Relaxed structures from a DFT study of Mo(CO)6 adsorbed on hydroxylated monoclinic ZrO2(-111), with 4.5 bridging OH per nm²

They can include metastable forms and reference structures, such as a clean host or a free molecule. Learned potentials proposed many of the starting structures, and made any amorphous part.

A slab (C6H12MoO84Zr36), relaxed in r2SCAN+rVV10 with the first 45 atoms held:
139
Lattice="11.9703 0 0 -4.9808 11.1149 0 0 0 31" pbc="T T F"
H 0.136 2.003 5.001
H 6.455 5.707 5.001
H 0.808 9.414 5
H 7.439 2.711 5.131
H 1.79 6.416 5.131
H -3.862 10.115 5.135
O -0.314 2.757 5.399
O 6.005 6.461 5.4
O 0.357 10.167 5.4
O 7.946 3.331 5.665
O 2.297 7.037 5.664
O -3.355 10.739 5.665
O 10.665 0.424 6.316
O 5.014 4.129 6.315
O -0.636 7.834 6.316
O 4.149 0.677 6.63
O 8.146 0.699 6.563
Zr 9.684 2.355 6.648
O -1.501 4.382 6.631
O 2.496 4.404 6.561
Zr 4.033 6.059 6.648
O -3.155 8.109 6.562
O 4.819 8.087 6.63
Zr -1.617 9.764 6.647
Zr 3.741 2.632 7.046
Zr -1.91 6.337 7.046
Zr 4.411 10.042 7.046
Zr 6.226 0.108 7.101
Zr 0.575 3.813 7.1
Zr 6.894 7.518 7.101
O 1.75 2.014 7.175
O 8.07 5.719 7.178
O 2.42 9.424 7.178
Zr 0.501 0.4 7.405
Zr 6.821 4.106 7.405
Zr 1.17 7.811 7.405
O 5.89 2.14 7.743
O 0.24 5.845 7.743
O 6.559 9.55 7.743
O -0.659 2.231 8.026
O 5.661 5.936 8.027
O 0.011 9.641 8.027
O 8.57 3.07 8.241
O 2.919 6.775 8.241
O -2.731 10.48 8.24
O 3.799 3.013 8.987
O -1.854 6.719 8.99
O 4.467 10.422 8.988
O 6.686 0.196 9.318
O 1.034 3.901 9.318
O 7.357 7.604 9.319
O 0.241 0.313 9.545
O 6.563 4.021 9.546
O 0.91 7.726 9.546
Zr 5.564 2.031 9.844
Zr 6.233 9.439 9.844
Zr -0.093 5.739 9.851
O 4.247 0.464 10.01
O -1.405 4.169 10.012
O 4.917 7.873 10.01
Zr -0.282 2.34 10.167
Zr 6.039 6.046 10.172
Zr 0.386 9.75 10.17
Zr 8.62 3.557 10.263
Zr 2.97 7.262 10.26
Zr -2.68 10.966 10.26
O 9.741 1.726 10.418
O 4.094 5.431 10.419
O -1.557 9.136 10.422
Zr 8.425 0.16 10.584
Zr 2.776 3.865 10.581
Zr -2.87 7.565 10.593
O 1.779 1.874 10.878
O 8.097 5.58 10.891
O 2.445 9.286 10.883
O 7.303 1.995 11.113
O 1.656 5.7 11.106
O -3.997 9.402 11.112
O 4.544 2.883 11.439
O 5.206 10.288 11.438
O -1.111 6.587 11.452
O -0.226 2.827 12.191
O 6.094 6.539 12.2
O 0.444 10.254 12.198
O 8.996 3.661 12.397
O 3.35 7.366 12.392
O -2.305 11.074 12.396
O 8.095 0.047 12.691
O 2.448 3.752 12.682
O -3.201 7.459 12.701
Zr 1.526 1.78 13.014
Zr 7.848 5.487 13.031
Zr 2.198 9.187 13.02
O 0.264 0.18 13.242
O 0.938 7.587 13.232
Zr 7.769 2.085 13.328
O 6.591 3.883 13.265
Zr 2.111 5.787 13.315
Zr -3.543 9.496 13.32
Zr 4.601 3.261 13.378
Zr -1.046 6.969 13.406
Zr 5.267 10.669 13.376
O 9.84 1.514 13.795
Zr -1.347 3.541 13.78
O 0.195 5.174 13.822
O 4.185 5.219 13.799
Zr 4.967 7.244 13.789
O -1.469 8.943 13.808
Zr -0.679 10.961 13.782
O 5.845 1.487 13.862
O 6.507 8.904 13.858
O 3.323 1.765 14.109
O -2.325 5.464 14.123
O 3.99 9.171 14.119
O 0.396 2.558 14.764
O 6.711 6.276 14.769
O 1.063 9.957 14.771
O 8.651 3.135 15.034
O 2.981 6.843 15.027
O -2.703 10.554 15.037
H 0.912 3.194 15.271
H 7.201 6.918 15.295
H 1.57 10.613 15.262
H 1.806 0.2 15.397
H 8.195 3.887 15.428
H 2.528 7.602 15.411
O -0.394 7.17 15.928
O 4.472 0.454 16.837
C -0.669 7.813 16.839
O 7.805 8.59 17.057
C -0.829 10.623 17.394
C -3.153 8.766 17.556
Mo -1.292 8.91 18.423
C 0.608 8.944 19.209
C -1.672 7.186 19.477
O 1.672 8.948 19.62
C -2.044 10.036 19.987
O -1.871 6.227 20.063
O -2.472 10.656 20.841

A slab (C6H12MoO84Zr36), relaxed in r2SCAN+rVV10 with the first 45 atoms held:
139
Lattice="11.9703 0 0 -4.9808 11.1149 0 0 0 31" pbc="T T F"
H 0.136 2.003 5.001
H 6.455 5.707 5.001
H 0.808 9.414 5
H 7.439 2.711 5.131
H 1.79 6.416 5.131
H -3.862 10.115 5.135
O -0.314 2.757 5.399
O 6.005 6.461 5.4
O 0.357 10.167 5.4
O 7.946 3.331 5.665
O 2.297 7.037 5.664
O -3.355 10.739 5.665
O 10.665 0.424 6.316
O 5.014 4.129 6.315
O -0.636 7.834 6.316
O 4.149 0.677 6.63
O 8.146 0.699 6.563
Zr 9.684 2.355 6.648
O -1.501 4.382 6.631
O 2.496 4.404 6.561
Zr 4.033 6.059 6.648
O -3.155 8.109 6.562
O 4.819 8.087 6.63
Zr -1.617 9.764 6.647
Zr 3.741 2.632 7.046
Zr -1.91 6.337 7.046
Zr 4.411 10.042 7.046
Zr 6.226 0.108 7.101
Zr 0.575 3.813 7.1
Zr 6.894 7.518 7.101
O 1.75 2.014 7.175
O 8.07 5.719 7.178
O 2.42 9.424 7.178
Zr 0.501 0.4 7.405
Zr 6.821 4.106 7.405
Zr 1.17 7.811 7.405
O 5.89 2.14 7.743
O 0.24 5.845 7.743
O 6.559 9.55 7.743
O -0.659 2.231 8.026
O 5.661 5.936 8.027
O 0.011 9.641 8.027
O 8.57 3.07 8.241
O 2.919 6.775 8.241
O -2.731 10.48 8.24
O 3.799 3.014 8.987
O -1.854 6.719 8.99
O 4.467 10.422 8.988
O 6.686 0.196 9.318
O 1.034 3.901 9.317
O 7.357 7.605 9.32
O 0.241 0.313 9.545
O 6.563 4.021 9.546
O 0.91 7.726 9.546
Zr 5.563 2.031 9.844
Zr 6.232 9.439 9.844
Zr -0.093 5.739 9.851
O 4.246 0.464 10.009
O -1.405 4.169 10.012
O 4.917 7.873 10.01
Zr -0.283 2.34 10.167
Zr 6.039 6.046 10.172
Zr 0.386 9.75 10.17
Zr 8.619 3.557 10.263
Zr 2.97 7.262 10.26
Zr -2.681 10.966 10.26
O 9.741 1.726 10.418
O 4.094 5.431 10.419
O -1.558 9.137 10.422
Zr 8.425 0.16 10.585
Zr 2.775 3.865 10.581
Zr -2.87 7.565 10.593
O 1.778 1.875 10.877
O 8.096 5.58 10.89
O 2.445 9.286 10.884
O 7.302 1.995 11.113
O 1.655 5.701 11.106
O -3.997 9.403 11.112
O 4.543 2.883 11.439
O 5.206 10.289 11.439
O -1.111 6.587 11.451
O -0.227 2.828 12.191
O 6.093 6.539 12.2
O 0.445 10.255 12.197
O 8.995 3.66 12.396
O 3.349 7.366 12.392
O -2.306 11.076 12.396
O 8.095 0.047 12.691
O 2.448 3.753 12.682
O -3.203 7.459 12.701
Zr 1.525 1.781 13.015
Zr 7.847 5.487 13.03
Zr 2.197 9.187 13.02
O 0.264 0.18 13.244
O 0.937 7.588 13.234
Zr 7.768 2.085 13.328
O 6.59 3.884 13.265
Zr 2.111 5.788 13.316
Zr -3.543 9.497 13.32
Zr 4.601 3.261 13.378
Zr -1.048 6.97 13.406
Zr 5.267 10.669 13.377
O 9.84 1.514 13.796
Zr -1.347 3.542 13.78
O 0.195 5.175 13.824
O 4.185 5.219 13.8
Zr 4.966 7.244 13.789
O -1.469 8.945 13.8
Zr -0.679 10.962 13.781
O 5.845 1.488 13.861
O 6.507 8.904 13.861
O 3.322 1.765 14.109
O -2.326 5.463 14.121
O 3.99 9.171 14.119
O 0.396 2.559 14.764
O 6.711 6.277 14.77
O 1.061 9.957 14.772
O 8.651 3.135 15.034
O 2.981 6.844 15.027
O -2.698 10.551 15.038
H 0.911 3.196 15.271
H 7.204 6.922 15.289
H 1.568 10.614 15.263
H 1.809 0.195 15.4
H 8.195 3.887 15.428
H 2.528 7.603 15.411
O -0.435 7.186 15.923
O 4.481 0.487 16.833
C -0.687 7.84 16.832
O 7.788 8.701 17.166
C -0.81 10.657 17.398
C -3.148 8.84 17.629
Mo -1.254 8.942 18.433
C 0.671 8.96 19.155
C -1.608 7.209 19.481
O 1.747 8.96 19.532
C -1.94 10.055 20.036
O -1.784 6.242 20.059
O -2.33 10.662 20.918

A slab (C6H12MoO84Zr36), relaxed in r2SCAN+rVV10 with the first 45 atoms held:
139
Lattice="11.9703 0 0 -4.9808 11.1149 0 0 0 31" pbc="T T F"
H 0.136 2.003 5.001
H 6.455 5.707 5.001
H 0.808 9.414 5
H 7.439 2.711 5.131
H 1.79 6.416 5.131
H -3.862 10.115 5.135
O -0.314 2.757 5.399
O 6.005 6.461 5.4
O 0.357 10.167 5.4
O 7.946 3.331 5.665
O 2.297 7.037 5.664
O -3.355 10.739 5.665
O 10.665 0.424 6.316
O 5.014 4.129 6.315
O -0.636 7.834 6.316
O 4.149 0.677 6.63
O 8.146 0.699 6.563
Zr 9.684 2.355 6.648
O -1.501 4.382 6.631
O 2.496 4.404 6.561
Zr 4.033 6.059 6.648
O -3.155 8.109 6.562
O 4.819 8.087 6.63
Zr -1.617 9.764 6.647
Zr 3.741 2.632 7.046
Zr -1.91 6.337 7.046
Zr 4.411 10.042 7.046
Zr 6.226 0.108 7.101
Zr 0.575 3.813 7.1
Zr 6.894 7.518 7.101
O 1.75 2.014 7.175
O 8.07 5.719 7.178
O 2.42 9.424 7.178
Zr 0.501 0.4 7.405
Zr 6.821 4.106 7.405
Zr 1.17 7.811 7.405
O 5.89 2.14 7.743
O 0.24 5.845 7.743
O 6.559 9.55 7.743
O -0.659 2.231 8.026
O 5.661 5.936 8.027
O 0.011 9.641 8.027
O 8.57 3.07 8.241
O 2.919 6.775 8.241
O -2.731 10.48 8.24
O 3.796 3.014 8.99
O -1.853 6.717 8.987
O 4.469 10.423 8.987
O 6.684 0.197 9.318
O 1.038 3.899 9.319
O 7.355 7.606 9.317
O 0.243 0.316 9.546
O 6.561 4.021 9.545
O 0.911 7.723 9.546
Zr -0.087 5.734 9.843
Zr 6.233 9.441 9.844
Zr 5.558 2.034 9.851
O 4.245 0.464 10.012
O -1.403 4.168 10.01
O 4.916 7.874 10.01
Zr -0.281 2.341 10.171
Zr 6.036 6.045 10.171
Zr 0.387 9.75 10.167
Zr 8.62 3.557 10.26
Zr 2.97 7.261 10.26
Zr -2.681 10.967 10.262
O 9.744 1.726 10.419
O 4.093 5.432 10.423
O -1.56 9.136 10.418
Zr 8.426 0.16 10.581
Zr 2.781 3.86 10.593
Zr -2.876 7.569 10.584
O 1.777 1.875 10.89
O 8.095 5.581 10.883
O 2.448 9.285 10.878
O 7.306 1.996 11.106
O 1.653 5.697 11.111
O -3.998 9.405 11.112
O -1.114 6.583 11.438
O 5.213 10.293 11.439
O 4.539 2.882 11.452
O -0.226 2.834 12.2
O 6.095 6.55 12.198
O 0.443 10.238 12.191
O 9 3.662 12.392
O 3.345 7.37 12.396
O -2.305 11.07 12.396
O 8.098 0.048 12.682
O 2.448 3.754 12.701
O -3.205 7.457 12.69
Zr 1.527 1.782 13.029
Zr 7.848 5.482 13.02
Zr 2.195 9.191 13.015
O 6.588 3.883 13.235
O 0.933 7.59 13.242
O 0.27 0.178 13.265
Zr 7.761 2.083 13.316
Zr 2.107 5.792 13.32
Zr -3.532 9.495 13.328
Zr 4.603 3.265 13.407
Zr -1.053 6.964 13.376
Zr 5.271 10.671 13.378
O 5.845 1.47 13.824
O 9.835 1.514 13.799
Zr -1.353 3.539 13.789
O 4.181 5.24 13.804
Zr 4.971 7.257 13.782
O -1.461 8.924 13.795
Zr -0.678 10.951 13.78
O 0.187 5.199 13.86
O 6.514 8.898 13.861
O 3.324 1.758 14.121
O -2.33 5.466 14.119
O 3.992 9.175 14.109
O 0.391 2.571 14.77
O 6.713 6.252 14.771
O 1.065 9.969 14.764
O 8.632 3.139 15.027
O 2.949 6.848 15.038
O -2.65 10.544 15.034
H 0.883 3.216 15.29
H 7.22 6.909 15.261
H 1.58 10.605 15.271
H 1.875 0.182 15.427
H 8.179 3.898 15.411
H 2.475 7.607 15.398
O 5.219 3.475 15.928
C 4.962 4.129 16.835
O 5.152 7.888 16.818
O 1.469 4.972 17.128
C 4.836 6.946 17.384
C 2.496 5.124 17.602
Mo 4.38 5.24 18.425
C 6.298 5.255 19.166
C 4.011 3.519 19.49
O 7.372 5.25 19.55
C 3.676 6.377 20.004
O 3.825 2.561 20.081
O 3.275 7.005 20.866

A slab (C6H12MoO84Zr36), relaxed in r2SCAN+rVV10 with the first 45 atoms held:
139
Lattice="11.9703 0 0 -4.9808 11.1149 0 0 0 31" pbc="T T F"
H 0.136 2.003 5.001
H 6.455 5.707 5.001
H 0.808 9.414 5
H 7.439 2.711 5.131
H 1.79 6.416 5.131
H -3.862 10.115 5.135
O -0.314 2.757 5.399
O 6.005 6.461 5.4
O 0.357 10.167 5.4
O 7.946 3.331 5.665
O 2.297 7.037 5.664
O -3.355 10.739 5.665
O 10.665 0.424 6.316
O 5.014 4.129 6.315
O -0.636 7.834 6.316
O 4.149 0.677 6.63
O 8.146 0.699 6.563
Zr 9.684 2.355 6.648
O -1.501 4.382 6.631
O 2.496 4.404 6.561
Zr 4.033 6.059 6.648
O -3.155 8.109 6.562
O 4.819 8.087 6.63
Zr -1.617 9.764 6.647
Zr 3.741 2.632 7.046
Zr -1.91 6.337 7.046
Zr 4.411 10.042 7.046
Zr 6.226 0.108 7.101
Zr 0.575 3.813 7.1
Zr 6.894 7.518 7.101
O 1.75 2.014 7.175
O 8.07 5.719 7.178
O 2.42 9.424 7.178
Zr 0.501 0.4 7.405
Zr 6.821 4.106 7.405
Zr 1.17 7.811 7.405
O 5.89 2.14 7.743
O 0.24 5.845 7.743
O 6.559 9.55 7.743
O -0.659 2.231 8.026
O 5.661 5.936 8.027
O 0.011 9.641 8.027
O 8.57 3.07 8.241
O 2.919 6.775 8.241
O -2.731 10.48 8.24
O 3.791 3.008 8.987
O -1.852 6.722 8.982
O 4.459 10.425 8.983
O 6.688 0.193 9.32
O 1.026 3.892 9.304
O 7.351 7.589 9.326
O 0.244 0.32 9.536
O 6.562 4.016 9.553
O 0.923 7.738 9.554
Zr -0.091 5.734 9.833
Zr 6.224 9.44 9.84
Zr 5.569 2.028 9.85
O 4.243 0.471 10.014
O -1.409 4.172 10.037
O 4.921 7.862 10.034
Zr -0.28 2.335 10.141
Zr 6.033 6.036 10.196
Zr 0.395 9.761 10.171
Zr 8.608 3.537 10.29
Zr 2.972 7.263 10.274
Zr -2.681 10.972 10.254
O 9.747 1.731 10.407
O 4.082 5.426 10.409
O -1.556 9.142 10.429
Zr 8.446 0.172 10.606
Zr 2.768 3.861 10.572
Zr -2.883 7.572 10.57
O 1.762 1.878 10.894
O 8.101 5.556 10.915
O 2.464 9.307 10.926
O 7.281 1.98 11.131
O 1.64 5.688 11.089
O -3.997 9.418 11.095
O 4.531 2.907 11.44
O -1.117 6.589 11.421
O 5.22 10.294 11.402
O -0.245 2.815 12.181
O 6.07 6.45 12.247
O 0.458 10.283 12.185
O 3.339 7.306 12.397
O -2.336 11.088 12.398
O 8.991 3.576 12.459
O 8.292 0.17 12.747
O 2.416 3.753 12.688
O -3.208 7.48 12.659
Zr 1.498 1.774 13.04
Zr 2.156 9.193 13.039
Zr 7.826 5.462 13.056
O 0.931 7.617 13.213
O 0.238 0.168 13.28
Zr 2.133 5.801 13.302
Zr -1.072 7.041 13.335
Zr -3.522 9.492 13.305
Zr 4.542 3.254 13.382
O 6.579 3.834 13.387
Zr 5.331 10.466 13.405
Zr 7.643 2.036 13.484
Zr -1.229 3.777 13.685
O -1.464 8.966 13.743
O 5.721 1.476 13.759
O 4.158 5.202 13.842
O 0.174 5.264 13.781
O 6.515 8.828 13.767
Zr -0.703 10.969 13.797
Zr 4.948 7.171 13.899
O 3.267 1.774 14.136
O -2.328 5.561 14.082
O 3.966 9.074 14.054
O 0.205 2.557 14.724
O 6.742 6.228 14.735
O 1.036 10.012 14.726
O 9.098 3.014 14.839
O 2.887 6.803 15.029
O -2.66 10.517 15.025
O 9.957 0.491 15.096
H 1.581 10.656 15.222
H -0.115 1.857 15.309
O 7.81 0.835 15.415
H 1.875 0.079 15.547
H 2.432 7.535 15.462
H 7.129 6.555 15.55
H 9.138 2.691 15.742
C 8.901 0.338 15.875
O 5.222 7.884 16.297
C 4.854 8.821 16.893
O 0.215 0.438 17.394
C 11.129 0.048 17.639
O 1.283 9.28 17.826
C 2.338 9.727 17.841
Mo 4.253 10.462 17.842
C 8.584 1.153 18.623
O 8.223 2.178 18.978
C 4.612 9.656 19.677
O 4.821 9.203 20.709

A slab (C6H12MoO84Zr36), relaxed in r2SCAN+rVV10 with the first 45 atoms held:
139
Lattice="11.9703 0 0 -4.9808 11.1149 0 0 0 31" pbc="T T F"
H 0.136 2.003 5.001
H 6.455 5.707 5.001
H 0.808 9.414 5
H 7.439 2.711 5.131
H 1.79 6.416 5.131
H -3.862 10.115 5.135
O -0.314 2.757 5.399
O 6.005 6.461 5.4
O 0.357 10.167 5.4
O 7.946 3.331 5.665
O 2.297 7.037 5.664
O -3.355 10.739 5.665
O 10.665 0.424 6.316
O 5.014 4.129 6.315
O -0.636 7.834 6.316
O 4.149 0.677 6.63
O 8.146 0.699 6.563
Zr 9.684 2.355 6.648
O -1.501 4.382 6.631
O 2.496 4.404 6.561
Zr 4.033 6.059 6.648
O -3.155 8.109 6.562
O 4.819 8.087 6.63
Zr -1.617 9.764 6.647
Zr 3.741 2.632 7.046
Zr -1.91 6.337 7.046
Zr 4.411 10.042 7.046
Zr 6.226 0.108 7.101
Zr 0.575 3.813 7.1
Zr 6.894 7.518 7.101
O 1.75 2.014 7.175
O 8.07 5.719 7.178
O 2.42 9.424 7.178
Zr 0.501 0.4 7.405
Zr 6.821 4.106 7.405
Zr 1.17 7.811 7.405
O 5.89 2.14 7.743
O 0.24 5.845 7.743
O 6.559 9.55 7.743
O -0.659 2.231 8.026
O 5.661 5.936 8.027
O 0.011 9.641 8.027
O 8.57 3.07 8.241
O 2.919 6.775 8.241
O -2.731 10.48 8.24
O 3.796 3.028 8.99
O -1.856 6.708 8.988
O 4.477 10.449 8.976
O 6.675 0.192 9.319
O 1.048 3.901 9.329
O 7.35 7.596 9.301
O 6.56 4.023 9.539
O 0.257 0.333 9.558
O 0.912 7.718 9.553
Zr -0.095 5.731 9.837
Zr 6.232 9.446 9.836
Zr 5.552 2.035 9.862
O 4.24 0.457 10.018
O -1.405 4.173 10.005
O 4.908 7.883 9.982
Zr 6.045 6.035 10.133
Zr -0.268 2.358 10.184
Zr 0.377 9.753 10.189
Zr 8.619 3.562 10.264
Zr 2.978 7.277 10.254
Zr -2.68 10.966 10.28
O 9.761 1.733 10.44
O 4.095 5.447 10.437
O -1.569 9.129 10.413
Zr 8.421 0.169 10.559
Zr 2.835 3.84 10.623
Zr -2.883 7.562 10.577
O 1.795 1.901 10.941
O 8.084 5.583 10.888
O 2.443 9.294 10.87
O 7.314 1.998 11.085
O 1.641 5.678 11.123
O -4.014 9.388 11.082
O 4.54 2.86 11.442
O -1.108 6.599 11.448
O 5.177 10.264 11.427
O 6.082 6.585 12.143
O -0.191 2.912 12.208
O 0.417 10.2 12.232
O 8.991 3.669 12.393
O 3.319 7.367 12.409
O -2.32 11.01 12.403
O 8.1 0.066 12.665
O -3.219 7.465 12.682
O 2.645 3.868 12.824
Zr 2.188 9.211 13.019
O 0.226 0.206 13.134
Zr 1.497 1.762 13.062
Zr 7.811 5.482 13.051
O 6.548 3.873 13.154
Zr 1.946 5.812 13.221
Zr 7.768 2.097 13.307
O 0.905 7.592 13.309
Zr -3.554 9.505 13.302
Zr -1.12 6.979 13.395
Zr 5.227 10.726 13.35
Zr 4.652 3.084 13.517
Zr 5.095 7.43 13.678
O 5.831 1.45 13.79
O 9.835 1.554 13.756
Zr -1.373 3.56 13.801
O 0.124 5.215 13.839
O 6.471 8.98 13.784
O -1.506 8.917 13.875
Zr -0.712 10.871 13.905
O 3.284 1.644 14.091
O -2.361 5.471 14.114
O 3.969 9.195 14.124
O 3.57 6.126 14.584
O 6.584 6.285 14.637
O 0.362 2.559 14.737
O 1.122 9.945 14.69
O 8.578 3.131 14.998
O -2.874 10.508 15.015
H 3.91 5.391 15.151
O 4.68 3.959 15.389
H 6.517 5.632 15.423
H 1.659 0.102 15.488
H 0.823 2.931 15.501
H 8.069 3.736 15.561
H 1.443 10.111 15.578
O 4.477 0.19 16.241
C 5.439 3.886 16.516
O 6.482 4.568 16.513
C 4.55 1.089 16.996
O 1.815 3.434 17.083
C 2.83 3.142 17.558
Mo 4.67 2.64 18.193
C 6.657 2.195 18.521
O 7.769 1.947 18.61
C 4.817 4.423 19.275
C 4.004 1.604 19.819
O 4.896 5.426 19.809
O 3.629 1.018 20.73
